Relaxed surfaces of Al3P3Si10 (Pmm2)

Miller indices refer to the conventional cell with roughly a = 3.9 Å, b = 15.4 Å, c = 5.5 Å. A slab's termination, or an adsorbate's site, needn't be the most stable one. Unless it was free, the lattice is the bulk crystal's, which may come from another functional.

A (010) slab (3 Al, 3 P and 10 Si atoms), relaxed in r2SCAN+rVV10 with the first 8 atoms held:
16
Lattice="3.8498 0 0 0 5.4591 0 0 0 27.4207" pbc="T T F"
Si 1.925 4.287 10.845
Si 0 0.179 10.856
Si 0 1.603 12.749
Si 1.925 2.963 12.774
Si 0 0.226 14.681
Si 1.925 4.323 14.681
Si 0 1.603 16.613
Si 1.925 2.963 16.588
P 1.925 3.985 6.761
Al 0 5.088 7.407
Al 1.925 2.837 8.842
P 0 1.426 8.926
Si 0 0.219 18.542
Si 1.925 4.332 18.515
Al 1.925 2.463 20.046
P 0 1.255 20.579

A (011) slab (12 Al, 12 P and 40 Si atoms), relaxed in r2SCAN+rVV10 with the first 24 atoms held:
64
Lattice="7.6996 0 0 0 16.3786 0 0 0 23.6026" pbc="T T F"
Si 0 4.173 10.221
Si 3.85 4.173 10.221
Si 1.925 8.245 10.225
Si 5.775 8.245 10.225
Al 0 14.553 10.624
Al 3.85 14.553 10.624
Si 1.925 10.505 10.829
Si 5.775 10.505 10.829
P 0 0.472 11.298
P 3.85 0.472 11.298
Si 1.925 4.65 11.496
Si 5.775 4.65 11.496
Si 1.925 6.901 12.142
Si 5.775 6.901 12.142
Si 0 10.946 12.107
Si 3.85 10.946 12.107
Al 1.925 0.964 12.607
Al 5.775 0.964 12.607
P 0 13.19 12.592
P 3.85 13.19 12.592
Si 1.925 3.272 13.387
Si 5.775 3.272 13.387
Si 0 7.355 13.426
Si 3.85 7.355 13.426
Si 1.911 4.258 6.953
P 3.831 11.434 7.34
P 0.031 11.44 7.376
Si 0.779 9.403 7.595
Si 3.077 9.401 7.584
Si 5.776 4.334 7.811
Al 5.096 16.01 7.854
Al 2.558 16.105 7.881
Si 1.866 2.04 8.119
Si 5.848 1.957 8.187
Si 0.141 5.331 8.191
Si 3.702 5.319 8.189
Al 5.764 11.754 8.684
Al 1.948 11.891 8.721
Si 0.001 7.644 8.925
Si 3.85 7.642 8.92
P 5.784 14.181 9.269
P 1.915 14.278 9.284
Si 3.83 1.903 9.507
Si 0.033 1.967 9.564
Si 0.011 9.609 14.039
Al 1.893 13.325 14.01
Al 5.803 13.492 14.014
Si 3.88 9.613 14.081
P 1.924 15.707 14.445
P 5.782 15.933 14.633
Si 0.073 3.847 14.72
Si 3.781 3.841 14.709
Al 0.14 0.523 15.31
Al 3.719 0.541 15.269
Si 3.884 6.182 15.44
Si 1.932 9.599 15.393
Si 7.692 6.186 15.471
Si 5.791 9.498 15.46
Si 6.664 11.667 15.569
Si 1.235 11.823 15.911
Si 1.94 7.287 16.174
Si 5.787 7.224 16.449
P 0.775 2.447 16.458
P 3.086 2.444 16.452

A (011) slab (12 Al, 12 P and 40 Si atoms), relaxed in r2SCAN+rVV10 with the first 24 atoms held:
64
Lattice="7.6996 0 0 0 16.3786 0 0 0 23.6026" pbc="T T F"
Si 0 4.173 10.221
Si 3.85 4.173 10.221
Si 1.925 8.245 10.225
Si 5.775 8.245 10.225
Al 0 14.553 10.624
Al 3.85 14.553 10.624
Si 1.925 10.505 10.829
Si 5.775 10.505 10.829
P 0 0.472 11.298
P 3.85 0.472 11.298
Si 1.925 4.65 11.496
Si 5.775 4.65 11.496
Si 1.925 6.901 12.142
Si 5.775 6.901 12.142
Si 0 10.946 12.107
Si 3.85 10.946 12.107
Al 1.925 0.964 12.607
Al 5.775 0.964 12.607
P 0 13.19 12.592
P 3.85 13.19 12.592
Si 1.925 3.272 13.387
Si 5.775 3.272 13.387
Si 0 7.355 13.426
Si 3.85 7.355 13.426
Si 1.916 4.258 6.954
P 3.831 11.435 7.337
P 0.031 11.447 7.366
Si 0.779 9.408 7.579
Si 3.071 9.4 7.571
Si 5.78 4.331 7.761
Al 5.094 16 7.849
Al 2.557 16.091 7.875
Si 1.869 2.028 8.112
Si 5.843 1.95 8.185
Si 0.138 5.335 8.189
Si 3.711 5.32 8.184
Al 5.767 11.751 8.678
Al 1.946 11.883 8.718
Si 3.847 7.645 8.916
Si 0.003 7.652 8.92
P 5.785 14.18 9.267
P 1.915 14.275 9.284
Si 3.83 1.904 9.508
Si 0.033 1.965 9.563
Si 0.01 9.603 14.034
Al 1.89 13.311 14.023
Al 5.804 13.489 14.015
Si 3.892 9.617 14.08
P 1.923 15.704 14.442
P 5.779 15.934 14.632
Si 3.783 3.845 14.709
Si 0.07 3.85 14.716
Al 0.14 0.524 15.303
Al 3.715 0.537 15.273
Si 3.935 6.186 15.45
Si 1.931 9.654 15.376
Si 7.645 6.188 15.473
Si 5.797 9.498 15.477
Si 6.694 11.658 15.557
Si 1.94 7.295 15.997
Si 1.255 11.875 15.998
P 3.084 2.447 16.449
P 0.772 2.449 16.453
Si 5.794 7.245 16.575

A (142) slab (18 Al, 18 P and 60 Si atoms), relaxed in r2SCAN+rVV10 with the first 32 atoms held:
96
Lattice="9.4385 0 0 3.1235 17.8265 0 0 0 23.7531" pbc="T T F"
P 7.099 0.005 10.849
Al 9.461 13.318 10.848
P 7.082 13.356 10.838
P 3.913 15.607 10.82
Al 6.271 15.608 10.818
Al 0.039 0.015 10.887
Si 3.244 11.041 10.938
Si 4.05 2.174 10.978
Si 6.401 2.189 10.974
Si 0.927 4.362 10.997
Si 3.284 4.385 11.007
Si 7.211 6.595 10.991
Si 9.569 6.596 10.989
Si 4.068 8.821 10.998
Si 6.425 8.801 10.983
Si 10.331 11.045 10.953
Al 3.131 14.496 12.746
P 10.211 14.495 12.749
P 3.941 12.243 12.767
Al 6.32 12.206 12.777
P 7.082 16.719 12.778
Al 9.461 16.729 12.815
Si 0.909 1.062 12.907
Si 3.261 1.077 12.902
Si 7.225 3.249 12.926
Si 9.582 3.273 12.935
Si 4.07 5.483 12.92
Si 6.428 5.484 12.918
Si 3.284 7.688 12.912
Si 10.366 7.708 12.927
Si 7.19 9.933 12.882
Si 9.542 9.929 12.867
Si 7.083 13.063 6.809
P 3.845 15.527 6.798
P 10.093 17.715 6.771
P 3.842 2.229 6.89
Si 0.773 4.262 6.944
Si 3.955 8.648 6.9
Si 7.111 6.528 7.032
Si 10.295 10.972 7.035
Al 6.118 1.936 7.426
Al 6.07 15.217 7.384
Al 12.317 17.536 7.385
Si 3.006 4.146 7.602
Si 9.24 12.986 7.618
Si 9.326 6.29 7.684
Si 6.156 8.558 7.669
Si 3.081 10.682 7.653
Al 3.195 14.49 8.822
Al 9.412 16.761 8.817
P 0.801 1.133 8.932
Al 3.174 1.136 8.917
Si 6.46 12.214 8.934
P 10.24 14.524 8.908
P 7.056 16.724 8.877
Si 9.552 3.305 9.016
Si 3.315 7.75 9.019
Si 9.581 9.921 9.031
Si 4.098 12.214 9.019
Si 7.211 3.305 9.067
Si 4.102 5.531 9.1
Si 6.444 5.5 9.052
Si 10.409 7.745 9.077
Si 7.243 10.006 9.098
P 10.252 11.151 14.69
P 7.066 13.407 14.683
Al 9.424 13.388 14.707
P 3.974 15.622 14.686
Si 4.127 2.161 14.832
Si 0.968 4.431 14.836
Si 7.282 6.661 14.83
Si 4.091 8.892 14.799
Si 6.434 8.853 14.834
Al 3.195 11.164 14.796
Al 6.358 15.671 14.824
Si 3.25 17.785 14.842
Si 10.351 17.815 14.837
Si 6.469 2.197 14.905
Si 3.307 4.365 14.862
Si 9.632 6.636 14.909
Si 9.356 2.938 16.235
Si 6.247 5.174 16.241
Si 3.078 7.382 16.218
Al 9.299 9.67 16.245
Al 6.061 11.937 16.181
Al 2.943 14.213 16.218
Si 9.23 16.388 16.236
Si 3.12 0.694 16.288
P 10.12 14.406 16.748
P 7.029 9.895 16.777
P 3.855 12.195 16.831
Si 0.872 0.9 16.873
Si 4.021 5.356 16.894
Si 7.156 3.163 16.96
Si 10.334 7.586 16.955
Si 7.069 16.504 17.057

A (100) slab (9 Al, 9 P and 30 Si atoms), relaxed in r2SCAN+rVV10 with the first 16 atoms held:
48
Lattice="5.4591 0 0 0 15.442 0 0 0 23.5445" pbc="T T F"
P 4.08 0 10.81
Al 2.783 1.969 10.81
Si 4.287 3.885 10.81
Si 2.963 5.814 10.81
Si 4.323 7.721 10.81
Si 2.963 9.628 10.81
Si 4.287 11.557 10.81
Al 2.783 13.473 10.81
Al 5.442 0 12.735
P 1.384 1.941 12.735
Si 0.179 3.896 12.735
Si 1.603 5.789 12.735
Si 0.226 7.721 12.735
Si 1.603 9.653 12.735
Si 0.179 11.546 12.735
P 1.384 13.501 12.735
P 4.19 0 6.798
Si 4.455 3.92 6.783
Si 4.464 7.721 6.815
Si 4.455 11.522 6.783
Al 3.14 1.969 7.39
Al 3.14 13.473 7.39
Si 3.359 5.809 7.494
Si 3.359 9.633 7.494
Al 5.393 0 8.806
Si 0.143 3.885 8.837
Si 0.143 11.557 8.837
P 1.348 1.932 8.904
Si 1.537 5.78 8.904
Si 0.2 7.721 8.859
Si 1.537 9.661 8.904
P 1.348 13.51 8.904
Si 4.218 3.877 14.638
Si 4.218 11.565 14.638
P 4.04 0 14.656
Al 2.734 1.967 14.71
Si 2.93 5.818 14.693
Si 4.277 7.721 14.657
Si 2.93 9.624 14.693
Al 2.734 13.475 14.71
Al 0.355 0 16.132
Si 0.534 3.903 16.091
Si 0.625 7.721 16.086
Si 0.534 11.539 16.091
P 1.474 1.98 16.735
P 1.474 13.462 16.735
Si 1.767 5.783 16.779
Si 1.767 9.659 16.779
